Relaxed structures: CdSe/Zn0.4375Cd0.4375Mg0.125Se on Zn0.125Cd0.875Se(001)

Each layer is strained to the substrate's lattice, and an alloy is one quasirandom cell.

Bulk Zn0.4375Cd0.4375Mg0.125Se, strained in its (001) plane (7 Cd, 2 Mg, 16 Se and 7 Zn atoms), relaxed in r2SCAN+rVV10:
32
Lattice="8.5659 0 0 0 8.5659 0 0 0 11.2739" pbc="T T T"
Zn 8.528 0.041 0.738
Cd 8.523 4.218 0.746
Cd 4.325 0.048 0.771
Cd 4.333 4.216 0.779
Se 2.023 0.121 2.095
Se 6.547 0.003 2.214
Se 2.136 4.167 2.257
Se 6.438 4.285 2.381
Zn 2.1 2.085 3.557
Zn 6.463 2.086 3.565
Cd 2.111 6.485 3.571
Zn 6.471 6.488 3.592
Se 4.283 2.015 4.793
Se -0.001 2.07 4.892
Se 4.402 6.538 4.935
Se 8.456 6.494 5.035
Zn 4.313 0.041 6.263
Zn 8.538 0.046 6.3
Cd 4.32 4.228 6.278
Mg 8.533 4.235 6.293
Se 2.149 0.065 7.533
Se 6.417 0.128 7.621
Se 2.086 4.248 7.706
Se 6.482 4.164 7.803
Mg 2.113 2.111 9.105
Zn 6.433 2.088 9.126
Cd 2.112 6.499 9.1
Cd 6.448 6.487 9.102
Se 4.344 2.13 10.423
Se 8.483 2.012 10.519
Se 4.279 6.417 10.597
Se 8.564 6.532 10.694

A superlattice of the two layers (35 Cd, 2 Mg, 48 Se and 11 Zn atoms), relaxed in r2SCAN:
96
Lattice="8.5659 0 0 0 8.5659 0 0 0 35.5047" pbc="T T T"
Cd 4.304 4.255 0.746
Cd 4.302 0.023 0.79
Cd 8.551 0.026 0.821
Cd 8.551 4.257 0.811
Se 2.153 0.003 2.331
Se 2.162 4.282 2.309
Se 6.417 0.018 2.372
Se 6.408 4.266 2.352
Cd 2.148 2.149 3.881
Cd 6.42 2.148 3.924
Cd 2.147 6.42 3.873
Cd 6.419 6.42 3.886
Se 0.013 2.147 5.444
Se 0.004 6.424 5.428
Se 4.279 6.425 5.439
Se 4.271 2.146 5.455
Cd 0.002 4.29 6.992
Cd 4.279 4.29 6.998
Cd 0.002 8.564 6.988
Cd 4.279 8.564 6.994
Se 2.14 0.003 8.548
Se 6.424 0.004 8.542
Se 2.14 4.287 8.547
Se 6.424 4.287 8.542
Cd 2.143 2.147 10.099
Cd 6.418 2.147 10.097
Cd 2.144 6.427 10.096
Cd 6.418 6.427 10.095
Se 8.564 2.15 11.644
Se 8.565 6.426 11.636
Se 4.28 2.157 11.661
Se 4.28 6.418 11.654
Cd 0.002 0.001 13.182
Cd 4.276 0.001 13.192
Cd 0.001 4.292 13.193
Cd 4.276 4.291 13.232
Se 2.133 8.563 14.743
Se 6.426 8.554 14.726
Se 2.118 4.295 14.779
Se 6.442 4.304 14.762
Cd 2.105 2.131 16.301
Cd 6.45 2.131 16.262
Cd 2.106 6.445 16.329
Cd 6.453 6.446 16.321
Se 4.296 2.159 17.78
Se 4.283 6.407 17.829
Se 8.54 2.036 17.883
Se 8.559 6.536 17.934
Cd 4.315 0.017 19.315
Zn 8.537 0.025 19.315
Cd 8.537 4.266 19.334
Cd 4.32 4.261 19.369
Se 2.027 0.099 20.671
Se 6.541 8.559 20.77
Se 2.136 4.183 20.856
Se 6.438 4.294 20.954
Zn 2.1 2.08 22.122
Zn 6.466 2.084 22.133
Cd 2.113 6.487 22.176
Zn 6.469 6.487 22.172
Se 4.284 2.008 23.362
Se 0.001 2.071 23.459
Se 4.408 6.534 23.525
Se 8.45 6.493 23.619
Zn 4.314 0.041 24.843
Zn 8.538 0.049 24.871
Cd 4.319 4.216 24.858
Mg 8.54 4.235 24.865
Se 2.147 0.057 26.105
Se 6.421 0.125 26.188
Se 2.083 4.227 26.287
Se 6.491 4.161 26.37
Mg 2.112 2.085 27.684
Zn 6.439 2.082 27.687
Cd 2.109 6.489 27.67
Cd 6.451 6.486 27.672
Se 4.348 2.109 28.976
Se 8.485 1.989 29.082
Se 4.28 6.426 29.163
Se 8.563 6.542 29.268
Cd 4.329 0.048 30.628
Zn 8.528 0.041 30.61
Cd 4.336 4.205 30.586
Cd 8.522 4.207 30.556
Se 2.03 0.133 31.967
Se 2.138 4.147 32.044
Se 6.542 0.01 32.096
Se 6.438 4.27 32.176
Zn 2.116 2.118 33.414
Zn 6.452 2.118 33.429
Cd 2.126 6.446 33.368
Zn 6.46 6.447 33.413
Se 0.005 2.139 34.735
Se 4.281 2.117 34.674
Se 4.395 6.439 34.75
Se 8.47 6.426 34.812
